Relaxed structures from a DFT study of an O vacancy near the interface of Al2O3 on 4H-SiC(0001)

They can include metastable forms and reference structures, such as a clean host or a free molecule. Learned potentials proposed many of the starting structures, and made any amorphous part.

A periodic cell (Al50C75H4O80Si75), relaxed in r2SCAN:
284
Lattice="11.0974 0 0 -0.4268 11.0892 0 0.2194 0.2714 24.2736" pbc="T T T"
C 8.185 0.765 0.145
C 4.228 4.412 0.111
C 0.001 0.091 0.245
C 10.341 3.079 0.182
C 7.306 3.706 0.209
C 6.484 6.629 0.201
C 0.452 8.171 0.162
C 5.606 9.59 0.229
C 5.166 1.467 0.261
C 3.463 7.484 0.262
C 8.679 8.878 0.274
C 2.639 10.311 0.257
C 2.211 2.257 0.36
C 1.322 5.198 0.391
C 9.458 5.95 0.418
Si 4.732 6.153 0.736
Si 6.489 0.237 0.79
Si 8.615 2.493 0.778
Si 5.571 3.228 0.776
Si 1.733 6.986 0.844
Si 6.894 8.368 0.808
Si 0.908 9.889 0.801
Si 3.475 0.926 0.872
Si 0.45 1.815 0.862
Si 7.725 5.416 0.884
Si 8.995 10.65 0.892
Si 2.64 3.986 1.012
Si 10.711 4.714 1.031
Si 9.925 7.672 0.973
Si 3.926 9.172 0.951
C 6.465 0.274 2.725
C 8.607 2.499 2.721
C 5.592 3.237 2.713
C 4.738 6.189 2.696
C 6.909 8.401 2.733
C 0.888 9.904 2.739
C 3.472 1.011 2.773
C 0.484 1.777 2.768
C 7.731 5.443 2.78
C 1.757 6.945 2.763
C 9.889 7.677 2.836
C 3.911 9.156 2.821
C 9.009 10.633 2.781
C 2.62 3.983 2.852
C 10.725 4.719 2.871
Si 6.889 2.005 3.343
Si 1.76 0.528 3.384
Si 9.867 1.275 3.391
Si 3.912 2.734 3.403
Si 9 4.21 3.42
Si 6.014 4.96 3.366
Si 3.051 5.729 3.401
Si 0.068 6.455 3.449
Si 8.166 7.174 3.404
Si 5.191 7.908 3.373
Si 2.184 8.677 3.392
Si 10.3 9.415 3.411
Si 7.305 10.134 3.384
Si 4.339 10.883 3.402
Si 0.909 3.48 3.45
C 1.762 0.536 5.295
C 9.871 1.282 5.301
C 6.886 2.013 5.271
C 3.906 2.751 5.305
C 0.913 3.49 5.334
C 9.012 4.226 5.319
C 6.023 4.972 5.282
C 3.048 5.724 5.306
C 0.063 6.453 5.337
C 8.166 7.189 5.308
C 5.186 7.92 5.291
C 2.186 8.672 5.302
C 10.301 9.418 5.31
C 7.308 10.141 5.293
C 4.33 10.89 5.304
Si 6.461 0.289 5.914
Si 3.472 1.028 5.918
Si 0.484 1.764 5.93
Si 8.582 2.504 5.926
Si 5.614 3.249 5.91
Si 2.627 3.991 5.925
Si 10.724 4.724 5.941
Si 7.73 5.465 5.92
Si 4.757 6.206 5.925
Si 1.769 6.951 5.938
Si 9.873 7.694 5.931
Si 6.885 8.42 5.928
Si 3.903 9.161 5.915
Si 0.912 9.903 5.925
Si 9.014 10.644 5.919
C 6.456 0.29 7.816
C 3.472 1.038 7.815
C 0.488 1.771 7.826
C 8.578 2.508 7.832
C 5.617 3.261 7.811
C 2.626 3.997 7.822
C 10.725 4.73 7.834
C 7.741 5.476 7.816
C 4.758 6.214 7.826
C 1.768 6.949 7.834
C 9.874 7.704 7.821
C 6.884 8.43 7.832
C 3.898 9.17 7.826
C 0.916 9.903 7.823
C 9.017 10.652 7.817
Si 5.185 1.536 8.43
Si 2.2 2.273 8.445
Si 10.291 2.997 8.445
Si 4.336 4.488 8.445
Si 9.446 5.984 8.445
Si 10.731 11.13 8.439
Si 8.153 0.775 8.453
Si 7.314 3.768 8.462
Si 1.341 5.222 8.455
Si 6.468 6.702 8.465
Si 3.476 7.445 8.456
Si 0.485 8.18 8.459
Si 8.59 8.933 8.46
Si 5.604 9.658 8.469
Si 2.617 10.409 8.453
C 5.185 1.552 10.311
C 10.275 2.991 10.342
C 9.461 6.008 10.321
C 10.738 11.129 10.333
C 8.137 0.767 10.371
C 2.207 2.288 10.364
C 7.318 3.792 10.396
C 4.334 4.489 10.351
C 1.34 5.217 10.367
C 6.476 6.703 10.365
C 3.466 7.447 10.365
C 0.493 8.18 10.373
C 8.59 8.95 10.362
C 5.592 9.657 10.394
C 2.613 10.428 10.37
Si 0.489 1.772 10.916
Si 8.552 2.497 10.906
Si 10.704 4.741 10.938
Si 6.409 0.301 11.001
Si 3.494 1.071 10.961
Si 5.612 3.264 10.956
Si 2.629 4.012 10.955
Si 7.797 5.536 11.034
Si 4.769 6.219 10.959
Si 1.76 6.931 10.971
Si 9.872 7.723 10.981
Si 6.884 8.424 11.017
Si 3.88 9.171 10.961
Si 0.909 9.905 10.972
Si 9.034 10.666 10.957
H 0.532 1.703 12.392
O 10.606 4.737 12.522
H 4.726 6.192 12.455
O 6.182 0.378 12.639
O 3.627 1.159 12.639
O 8.381 2.397 12.567
O 5.562 3.179 12.644
O 2.765 4.04 12.642
O 1.844 6.924 12.644
O 9.771 7.905 12.648
O 6.931 8.286 12.619
O 3.725 9.275 12.629
O 9.227 10.79 12.638
O 8.042 5.677 12.684
O 0.865 9.763 12.651
Al 4.252 10.89 13.519
Al 3.924 2.875 13.609
Al 9.309 4.252 13.613
Al 8.116 7.425 13.589
Al 2.157 8.586 13.62
Al 10.126 9.436 13.714
Al 9.465 1.172 13.761
Al 6.863 2.395 13.757
Al 2.56 5.48 13.912
O 10.282 2.724 14.048
O 7.899 1.088 14.649
O 7.707 3.81 14.572
O 2.75 10.211 14.615
O 1.956 1.725 14.737
O 4.999 1.926 14.74
O 2.937 7.181 14.698
O 8.722 8.872 14.651
O 3.889 4.399 14.772
O 10.658 0.228 14.882
O 1.238 4.624 14.896
O 0.467 9.091 14.881
Al 1.11 11.059 14.917
Al 0.668 2.895 14.964
O 9.714 5.36 14.991
O 5.183 10.411 15.096
O 7.521 6.856 15.246
Al 7.859 5.179 15.712
Al 6.619 11.195 15.791
Al 0.1 5.544 15.912
Al 3.876 9.68 16.078
Al 8.085 8.37 16.253
Al 4.658 1.504 16.434
Al 4.439 4.471 16.444
O 10.858 2.499 16.526
O 1.012 6.922 16.5
Al 2.913 7.245 16.455
Al 0.373 8.564 16.636
Al 10.662 0.742 16.669
O 6.239 4.473 16.714
O 2.304 8.941 16.826
O 7.358 9.996 16.83
O 0.737 11.048 16.76
O 6.365 1.394 16.91
O 4.543 8.117 16.866
O 9.712 8.449 17.143
O 3.453 11.162 17.057
O 8.845 5.133 17.244
O 3.276 5.639 17.222
O 4.224 2.925 17.423
Al 6.797 3.002 17.594
O 0.314 4.791 17.555
Al 9.971 3.665 17.676
O 7.23 7.506 17.796
Al 1.961 10.415 17.825
O 8.447 2.738 18.006
O 9.777 0.298 18.097
Al 1.853 5.299 18.313
Al 8.487 6.399 18.39
Al 5.516 7.903 18.381
O 0.609 9.016 18.551
Al 7.346 10.34 18.626
Al 9.987 8.772 18.987
O 5.699 9.647 18.973
O 2.37 3.707 19.054
O 10.486 2.894 19.214
Al 9.276 1.538 19.288
Al 4.018 2.834 19.316
O 5.977 3.401 19.379
O 9.807 7.04 19.38
O 2.507 10.297 19.445
O 7.572 0.831 19.458
O 5.387 6.397 19.541
O 1.696 6.58 19.555
O 8.422 9.354 19.618
O 4.826 1.137 19.732
O 8.075 5.359 19.749
O 3.771 8.282 19.778
Al 1.951 8.465 19.758
Al 0.914 3.162 19.947
Al 4.238 10.297 19.861
Al 6.416 5.071 20.044
Al 6.397 1.792 20.299
O 1.285 1.657 20.692
Al 9.371 6.161 20.932
O 9.736 0.965 20.999
Al 4.375 7.119 20.954
O 0.724 4.426 21.116
O 10.463 9.547 21.067
O 3.8 2.983 21.159
Al 1.484 6.141 21.369
Al 8.599 9.179 21.444
Al 0.329 0.241 21.483
O 3.345 5.779 21.535
O 1.699 8.38 21.543
O 8.249 7.365 21.622
O 7.346 2.274 21.745
O 4.333 10.281 21.658
Al 2.693 1.603 21.779
O 6.488 5.102 21.829
O 10.885 6.744 21.796
O 5.738 7.914 21.788
O 9.266 4.616 21.997
O 7.287 10.337 21.958
O 1.732 11.02 22.015
Al 8.557 0.843 22.4
Al 7.686 3.902 22.535
Al 6.855 6.783 22.536
Al 0.032 8.422 22.473
Al 5.713 9.586 22.549
Al 3.522 4.279 22.562
Al 2.8 9.724 22.638
Al 10.923 4.285 22.691
O 10.921 0.541 23.129
O 3.638 8.173 23.13
O 9.357 9.056 23.135
O 2.58 2.716 23.163
O 1.44 5.209 23.194
H 5.366 1.711 23.434
H 9.714 6.278 23.604

A periodic cell (Al50C75H4O80Si75), relaxed in r2SCAN:
284
Lattice="11.0974 0 0 -0.4268 11.0892 0 0.2194 0.2714 24.2736" pbc="T T T"
C 8.14 0.778 0.11
C 4.247 4.413 0.058
C 7.286 3.715 0.231
C 6.453 6.661 0.201
C 0.413 8.196 0.161
C 5.553 9.612 0.194
C 0.027 0.099 0.326
C 5.116 1.491 0.296
C 2.109 2.202 0.273
C 10.291 3.061 0.26
C 3.417 7.513 0.279
C 8.64 8.917 0.27
C 1.26 5.205 0.362
C 9.43 5.966 0.421
C 2.53 10.449 0.356
Si 4.709 6.162 0.724
Si 6.436 0.253 0.793
Si 8.573 2.504 0.807
Si 5.558 3.249 0.793
Si 2.587 3.931 0.829
Si 1.684 6.988 0.837
Si 6.855 8.392 0.796
Si 7.693 5.437 0.887
Si 3.896 9.195 0.928
Si 0.827 9.873 0.914
Si 8.96 10.678 0.855
Si 3.415 1.078 0.974
Si 0.44 1.839 0.957
Si 9.881 7.69 0.968
Si 10.676 4.727 1.065
C 6.436 0.292 2.722
C 8.566 2.507 2.741
C 5.562 3.26 2.724
C 4.705 6.207 2.68
C 6.877 8.428 2.72
C 3.442 1.046 2.831
C 0.442 1.792 2.83
C 2.587 3.991 2.753
C 7.702 5.463 2.782
C 1.724 6.96 2.753
C 9.854 7.7 2.831
C 3.862 9.2 2.796
C 0.869 9.909 2.795
C 8.994 10.665 2.759
C 10.688 4.735 2.892
Si 1.727 0.552 3.429
Si 9.83 1.296 3.421
Si 6.853 2.025 3.359
Si 3.874 2.782 3.411
Si 8.965 4.226 3.434
Si 5.985 4.982 3.37
Si 3.015 5.723 3.364
Si 8.132 7.193 3.405
Si 5.156 7.931 3.355
Si 2.159 8.678 3.413
Si 10.261 9.431 3.428
Si 7.283 10.156 3.376
Si 4.313 10.91 3.416
Si 0.895 3.505 3.45
Si 0.035 6.473 3.454
C 1.738 0.548 5.319
C 9.84 1.296 5.319
C 6.855 2.028 5.28
C 3.878 2.778 5.309
C 0.897 3.511 5.335
C 8.985 4.24 5.327
C 5.999 4.991 5.282
C 3.021 5.731 5.284
C 0.037 6.473 5.337
C 8.14 7.205 5.308
C 5.158 7.939 5.274
C 2.168 8.681 5.31
C 10.272 9.434 5.317
C 7.288 10.158 5.286
C 4.308 10.904 5.309
Si 6.44 0.303 5.922
Si 3.452 1.048 5.927
Si 0.46 1.783 5.938
Si 8.553 2.519 5.941
Si 5.588 3.269 5.919
Si 2.604 4.011 5.936
Si 10.703 4.741 5.945
Si 7.705 5.48 5.931
Si 4.728 6.22 5.918
Si 1.748 6.958 5.942
Si 9.847 7.707 5.94
Si 6.859 8.437 5.927
Si 3.883 9.175 5.924
Si 0.889 9.913 5.936
Si 8.989 10.659 5.933
C 6.442 0.302 7.817
C 3.457 1.05 7.815
C 0.47 1.784 7.825
C 8.557 2.522 7.841
C 5.599 3.275 7.816
C 2.608 4.012 7.829
C 10.708 4.744 7.834
C 7.721 5.488 7.823
C 4.737 6.226 7.821
C 1.751 6.958 7.837
C 9.856 7.713 7.827
C 6.864 8.443 7.83
C 3.884 9.18 7.826
C 0.898 9.911 7.823
C 8.999 10.661 7.822
Si 5.172 1.548 8.434
Si 2.184 2.285 8.447
Si 10.277 3.011 8.444
Si 10.716 11.142 8.441
Si 8.139 0.786 8.461
Si 7.294 3.78 8.48
Si 4.32 4.499 8.458
Si 1.323 5.233 8.469
Si 9.429 5.992 8.456
Si 6.448 6.714 8.47
Si 3.46 7.456 8.463
Si 0.47 8.19 8.467
Si 8.572 8.942 8.467
Si 5.588 9.672 8.478
Si 2.602 10.415 8.452
C 5.177 1.558 10.306
C 10.272 3.003 10.33
C 9.45 6.011 10.331
C 10.729 11.138 10.327
C 8.134 0.775 10.373
C 2.197 2.291 10.354
C 7.306 3.796 10.417
C 4.324 4.494 10.365
C 1.326 5.224 10.382
C 6.461 6.713 10.365
C 3.458 7.457 10.365
C 0.485 8.193 10.378
C 8.58 8.956 10.363
C 5.584 9.672 10.403
C 2.603 10.426 10.357
Si 3.485 1.062 10.938
Si 0.48 1.782 10.908
Si 8.562 2.506 10.902
Si 6.407 0.317 11.003
Si 5.595 3.261 10.99
Si 2.618 4.009 10.966
Si 10.689 4.744 10.956
Si 4.755 6.228 10.967
Si 1.754 6.943 10.982
Si 9.865 7.727 10.98
Si 6.872 8.433 11.023
Si 3.872 9.182 10.981
Si 0.904 9.922 10.979
Si 9.031 10.67 10.961
Si 7.781 5.547 11.053
H 0.511 1.723 12.383
O 10.573 4.696 12.541
H 4.714 6.202 12.462
O 6.225 0.443 12.647
O 3.609 1.114 12.595
O 8.458 2.395 12.563
O 2.743 4 12.644
O 1.847 6.938 12.645
O 9.781 7.894 12.642
O 6.927 8.303 12.622
O 3.731 9.281 12.637
O 9.251 10.775 12.635
O 5.55 3.126 12.671
O 8.008 5.712 12.689
O 0.867 9.814 12.659
Al 8.114 7.421 13.575
Al 2.198 8.542 13.64
Al 4.293 10.971 13.606
Al 6.911 2.305 13.671
Al 3.828 2.742 13.659
Al 9.351 4.144 13.674
Al 10.166 9.411 13.709
Al 9.521 1.113 13.792
Al 2.613 5.41 13.935
O 10.334 2.656 14.127
O 7.737 3.735 14.549
O 7.935 1.029 14.615
O 2.039 1.688 14.624
O 8.728 8.881 14.623
O 2.81 10.167 14.645
O 4.888 1.644 14.69
O 2.963 7.094 14.712
O 3.902 4.31 14.758
O 0.536 9.01 14.833
Al 1.18 11.007 14.846
O 1.272 4.571 14.9
O 10.297 11.25 14.894
Al 0.761 2.834 14.978
O 9.738 5.229 15.091
O 5.277 10.27 15.08
O 7.612 6.821 15.246
Al 7.856 5.117 15.709
Al 6.647 11.159 15.774
Al 0.156 5.477 15.937
Al 3.953 9.578 16.066
Al 8.14 8.356 16.228
Al 4.66 1.467 16.48
Al 4.443 4.357 16.452
O 1.01 6.88 16.49
Al 2.915 7.136 16.48
O 11.126 2.379 16.577
O 6.27 4.412 16.598
Al 0.438 8.54 16.603
Al 10.803 0.64 16.71
O 0.866 10.936 16.692
O 6.397 1.378 16.842
O 4.584 7.984 16.806
O 2.363 8.852 16.852
O 7.424 10.005 16.858
O 9.767 8.502 17.069
O 3.601 11.03 17.119
O 4.104 2.871 17.281
O 8.763 4.93 17.345
O 3.244 5.533 17.28
Al 7.062 2.967 17.417
O 8.715 2.363 17.628
Al 10.098 3.509 17.645
O 0.351 4.708 17.58
O 7.285 7.495 17.75
Al 2.052 10.35 17.829
O 9.7 11.19 18.25
Al 5.556 7.801 18.285
Al 1.892 5.075 18.417
Al 8.451 6.309 18.415
O 0.629 8.943 18.559
Al 7.213 10.23 18.633
Al 9.935 8.852 18.874
O 5.591 9.578 18.913
O 6.675 3.341 19.105
Al 9.294 1.389 19.164
O 10.484 2.743 19.265
O 2.295 3.482 19.296
O 9.754 7.095 19.332
O 7.592 0.758 19.393
O 5.431 6.373 19.443
O 2.502 10.395 19.481
O 8.352 9.336 19.614
O 1.623 6.374 19.652
O 3.606 8.141 19.715
Al 1.849 8.276 19.724
Al 4.23 10.465 19.749
O 4.849 1.271 19.878
O 7.997 5.474 19.87
Al 6.32 4.897 20.024
Al 6.485 1.935 20.121
Al 3.756 2.731 20.087
Al 0.857 2.877 20.165
O 4.875 3.967 20.636
Al 4.385 7.017 20.776
Al 9.331 6.232 20.92
O 1.246 1.368 21.017
O 9.533 0.997 21.124
O 10.363 9.61 21.075
O 0.597 4.217 21.225
Al 1.421 5.863 21.433
Al 8.528 9.207 21.43
O 1.586 8.675 21.472
O 4.361 10.155 21.483
Al 10.627 11.325 21.505
O 3.299 5.85 21.629
O 7.23 2.312 21.742
O 10.914 6.809 21.708
O 8.273 7.441 21.72
O 5.669 7.84 21.743
O 3.226 2.761 21.849
O 6.51 5.167 21.915
O 7.161 10.311 21.924
O 9.217 4.676 22.048
Al 4.104 4.351 22.299
Al 2.889 9.531 22.26
Al 8.208 0.879 22.37
Al 6.844 6.805 22.533
Al -0.004 8.457 22.454
Al 5.642 9.498 22.51
Al 7.651 3.944 22.552
Al 2.16 1.599 22.729
Al 10.789 4.233 22.777
O 9.343 9.252 23.133
O 2.557 11.035 23.125
O 0.472 0.608 23.155
O 1.172 5.268 23.216
O 3.649 8.267 23.168
H 5.242 1.738 23.474
H 9.7 6.286 23.607

A periodic cell (Al50C75H4O80Si75), relaxed in r2SCAN:
284
Lattice="11.0974 0 0 -0.4268 11.0892 0 0.2194 0.2714 24.2736" pbc="T T T"
C 8.174 0.78 0.099
C 10.321 3.061 0.216
C 7.306 3.731 0.217
C 4.269 4.424 0.166
C 6.477 6.643 0.217
C 3.419 7.499 0.241
C 0.423 8.198 0.183
C 5.58 9.616 0.168
C 0.041 0.082 0.296
C 5.165 1.502 0.305
C 8.657 8.893 0.271
C 2.572 10.466 0.27
C 2.203 2.322 0.363
C 1.28 5.221 0.357
C 9.448 5.965 0.423
Si 4.729 6.174 0.745
Si 6.48 0.253 0.785
Si 8.599 2.501 0.78
Si 5.596 3.256 0.832
Si 1.69 7.004 0.838
Si 6.878 8.385 0.792
Si 0.45 1.826 0.884
Si 7.721 5.434 0.897
Si 3.913 9.194 0.875
Si 0.859 9.883 0.869
Si 8.985 10.666 0.853
Si 3.48 1.06 0.968
Si 2.627 4.041 0.988
Si 10.694 4.725 1.038
Si 9.904 7.685 0.978
C 6.46 0.282 2.718
C 8.59 2.504 2.723
C 5.591 3.253 2.746
C 4.723 6.212 2.696
C 6.891 8.422 2.716
C 3.46 1.043 2.819
C 0.48 1.789 2.781
C 2.605 4.009 2.84
C 7.721 5.456 2.788
C 1.738 6.953 2.759
C 9.872 7.69 2.839
C 3.877 9.188 2.759
C 0.899 9.911 2.768
C 9.008 10.652 2.757
C 10.706 4.725 2.876
Si 1.744 0.543 3.414
Si 9.857 1.286 3.394
Si 6.882 2.012 3.361
Si 3.901 2.773 3.427
Si 8.985 4.217 3.428
Si 6.005 4.981 3.38
Si 3.034 5.745 3.402
Si 8.149 7.188 3.404
Si 5.171 7.933 3.35
Si 2.174 8.677 3.397
Si 10.287 9.424 3.413
Si 7.303 10.146 3.375
Si 4.333 10.895 3.4
Si 0.898 3.496 3.455
Si 0.049 6.461 3.453
C 1.747 0.541 5.31
C 9.858 1.284 5.302
C 6.873 2.013 5.28
C 3.892 2.761 5.316
C 0.899 3.493 5.335
C 8.995 4.226 5.322
C 6.008 4.98 5.286
C 3.033 5.727 5.302
C 0.046 6.453 5.337
C 8.147 7.192 5.303
C 5.166 7.934 5.268
C 2.178 8.673 5.297
C 10.288 9.423 5.306
C 7.299 10.145 5.283
C 4.316 10.891 5.296
Si 6.45 0.287 5.917
Si 3.46 1.032 5.925
Si 0.467 1.77 5.944
Si 8.57 2.504 5.936
Si 5.603 3.254 5.921
Si 2.609 3.996 5.93
Si 10.707 4.721 5.95
Si 7.715 5.467 5.926
Si 4.74 6.216 5.918
Si 1.754 6.95 5.938
Si 9.856 7.694 5.929
Si 6.868 8.424 5.92
Si 3.887 9.164 5.918
Si 0.9 9.902 5.93
Si 9.002 10.646 5.921
C 6.44 0.28 7.812
C 3.458 1.031 7.816
C 0.468 1.768 7.839
C 8.564 2.499 7.838
C 5.603 3.256 7.818
C 2.605 3.99 7.815
C 10.706 4.716 7.842
C 7.725 5.467 7.816
C 4.741 6.215 7.812
C 1.752 6.941 7.824
C 9.857 7.696 7.811
C 6.866 8.421 7.818
C 3.881 9.164 7.82
C 0.903 9.893 7.819
C 9.001 10.644 7.811
Si 5.17 1.523 8.435
Si 4.31 4.49 8.429
Si 9.43 5.976 8.444
Si 10.716 11.119 8.441
Si 8.136 0.765 8.456
Si 2.186 2.265 8.452
Si 10.266 2.985 8.476
Si 7.306 3.756 8.472
Si 1.324 5.215 8.453
Si 6.452 6.693 8.463
Si 3.457 7.439 8.454
Si 0.469 8.167 8.454
Si 8.572 8.922 8.453
Si 5.587 9.644 8.466
Si 2.603 10.401 8.459
C 5.173 1.535 10.316
C 4.296 4.49 10.315
C 9.445 5.992 10.311
C 8.572 8.929 10.344
C 10.722 11.105 10.324
C 8.115 0.742 10.362
C 2.194 2.27 10.367
C 10.241 2.967 10.398
C 7.305 3.769 10.412
C 1.323 5.202 10.35
C 6.461 6.682 10.36
C 3.446 7.431 10.354
C 0.479 8.157 10.355
C 5.574 9.629 10.377
C 2.6 10.411 10.375
Si 0.479 1.74 10.923
Si 5.567 3.274 10.9
Si 10.695 4.739 10.938
Si 4.747 6.206 10.95
Si 9.012 10.642 10.948
Si 6.396 0.263 11.004
Si 3.485 1.052 10.975
Si 8.501 2.448 10.969
Si 2.602 4 10.954
Si 7.788 5.52 11.035
Si 1.744 6.913 10.976
Si 9.858 7.709 10.971
Si 6.871 8.405 11.011
Si 3.863 9.143 10.968
Si 0.893 9.876 10.968
H 0.56 1.637 12.394
H 4.706 6.17 12.441
O 10.649 4.809 12.521
O 6.184 0.265 12.634
O 5.465 3.303 12.563
O 2.702 4.018 12.635
O 1.827 6.89 12.64
O 9.767 7.893 12.626
O 6.931 8.266 12.611
O 3.727 9.22 12.628
O 0.841 9.71 12.626
O 9.18 10.772 12.604
O 3.643 1.132 12.656
O 8.237 2.243 12.654
O 8.058 5.652 12.678
Al 4.264 10.781 13.489
Al 9.4 4.336 13.647
Al 8.156 7.457 13.58
Al 9.563 1.141 13.727
Al 6.718 2.731 13.685
Al 3.798 2.842 13.653
Al 2.032 8.516 13.711
Al 10.234 9.434 13.723
Al 2.532 5.474 13.925
O 10.333 2.743 13.956
O 10.956 0.177 14.614
O 5.211 2.089 14.636
O 7.776 3.838 14.571
O 8.763 8.903 14.633
O 2.749 10.209 14.595
O 2.122 1.855 14.744
O 3.887 4.416 14.736
O 2.893 7.119 14.725
O 0.512 8.841 14.835
O 1.225 4.633 14.932
Al 0.683 2.904 14.97
O 9.763 5.402 15.019
Al 1.224 11.173 14.963
O 5.178 10.553 15.146
O 8.635 0.789 15.221
O 7.575 6.847 15.218
Al 7.911 5.185 15.76
Al 6.763 11.13 15.837
Al 0.123 5.564 16.005
Al 3.823 9.678 16.144
Al 4.852 1.449 16.246
Al 8.154 8.334 16.229
Al 10.303 0.624 16.437
O 10.814 2.369 16.444
Al 4.475 4.472 16.404
Al 2.892 7.221 16.491
O 6.296 4.46 16.709
O 1.015 6.905 16.687
Al 0.5 8.683 16.708
O 0.58 10.873 16.704
O 2.342 8.907 16.818
O 6.5 1.402 16.871
O 4.585 8.075 16.851
O 7.239 9.815 16.873
O 3.453 11.25 16.929
O 9.74 8.499 17.105
O 4.225 2.862 17.164
O 8.96 5.057 17.252
O 3.303 5.593 17.252
O 0.398 4.654 17.578
Al 6.831 3.003 17.699
Al 10.102 3.511 17.701
O 7.334 7.355 17.739
O 9.495 0.259 18.043
Al 1.881 11.115 17.959
O 8.503 2.774 18.108
Al 5.7 7.865 18.23
Al 1.896 5.24 18.376
Al 8.572 6.293 18.397
Al 3.356 2.205 18.606
O 0.518 8.982 18.641
Al 7.326 10.406 18.63
Al 9.903 8.753 18.921
O 5.663 9.551 18.932
O 10.646 2.601 19.194
O 2.417 3.655 19.191
O 2.638 10.14 19.247
Al 9.139 1.541 19.301
O 6.112 3.475 19.346
O 9.822 7.029 19.374
O 4.71 1.171 19.467
O 5.375 6.497 19.53
O 7.396 0.879 19.581
O 8.313 9.288 19.589
O 1.739 6.491 19.668
Al 1.838 8.514 19.745
Al 4.316 10.444 19.666
O 8.088 5.385 19.806
Al 1.044 2.836 20.029
Al 6.405 5.105 19.987
Al 6.006 2.005 20.411
O 3.488 8.283 20.468
Al 9.423 6.203 20.947
O 1.521 1.362 21.008
Al 4.405 6.968 21.036
O 10.259 9.673 21.046
O 9.639 1.121 21.106
O 0.691 4.171 21.151
Al 1.493 5.827 21.388
Al 8.546 9.176 21.409
Al 11.172 0.271 21.488
O 1.423 9.028 21.482
O 4.516 10.38 21.457
O 4.422 2.584 21.584
O 3.423 5.531 21.594
O 11.003 6.83 21.713
O 8.277 7.37 21.663
O 7.231 2.346 21.794
O 6.426 5.141 21.818
O 5.734 7.907 21.856
O 7.293 10.358 21.936
O 9.264 4.657 22.034
Al 3.042 9.374 22.029
Al 3.004 1.466 22.087
Al 8.297 0.941 22.327
Al 7.655 3.951 22.527
Al -0.003 8.529 22.474
Al 5.772 9.626 22.468
Al 3.935 4.091 22.587
Al 6.877 6.794 22.558
Al 10.879 4.161 22.713
O 2.716 10.977 23.02
O 0.333 0.398 23.147
O 3.512 8.043 23.078
O 9.333 9.102 23.137
O 2.594 2.821 23.163
O 1.23 5.247 23.199
H 5.356 1.772 23.484
H 9.727 6.281 23.609
